Relaxed surfaces of LiZn7BiSn3O16 (P2)

Miller indices refer to the conventional cell with roughly a = 6.1 Å, b = 6.2 Å, c = 8.7 Å, beta = 89.3°. A slab's termination, or an adsorbate's site, needn't be the most stable one. Unless it was free, the lattice is the bulk crystal's, which may come from another functional.

A (001) slab (2 Bi, 2 Li, 32 O, 6 Sn and 14 Zn atoms), relaxed in r2SCAN with the first 26 atoms held:
56
Lattice="8.686 0 0 0.0587 8.6858 0 0 0 23.0903" pbc="T T F"
Sn 3.226 1.102 9.144
O 5.343 1.09 9.053
O 3.33 3.129 9.093
O 1.03 5.433 9.053
Sn 7.599 5.445 9.144
O 7.702 7.472 9.093
O 1.222 0.991 9.166
O 7.628 3.305 9.185
Zn 5.338 3.355 9.156
O 5.594 5.334 9.166
O 3.314 7.648 9.185
Zn 1.025 7.698 9.156
Zn 2.197 4.282 10.204
Zn 6.569 8.625 10.204
O 3.308 0.863 11.208
O 5.57 3.161 11.236
O 7.68 5.206 11.208
O 1.257 7.504 11.236
Li 1.075 0.867 11.299
Bi 7.63 3.064 11.299
Li 5.448 5.21 11.299
Bi 3.317 7.406 11.299
O 7.714 1.003 11.362
O 1.087 3.099 11.389
O 3.4 5.346 11.362
O 5.459 7.442 11.389
O 0.992 7.274 6.52
Zn 2.399 8.344 6.558
O 1.379 3.308 6.825
O 5.641 7.736 6.79
O 7.642 0.913 6.929
O 3.205 5.43 6.904
O 3.442 0.977 7.033
Sn 5.651 1.042 7.048
O 5.267 2.971 6.966
Zn 3.396 3.416 7.005
Sn 1.201 5.284 7.023
Zn 7.646 7.556 6.959
O 7.865 5.505 7.099
Zn 0.136 2.149 7.876
Zn 4.592 6.435 7.872
Zn 4.519 1.951 12.525
Zn 0.276 6.306 12.495
Zn 7.851 0.648 13.422
Sn 1.404 3.101 13.416
O 7.842 3.277 13.443
O 3.572 7.371 13.372
Sn 5.63 7.56 13.43
O 3.397 3.205 13.503
Zn 3.396 5.228 13.473
O 7.63 7.333 13.524
O 5.8 0.835 13.6
O 0.946 1.23 13.649
O 1.376 5.099 13.633
Zn 6.786 4.623 13.95
O 5.342 5.638 14.071
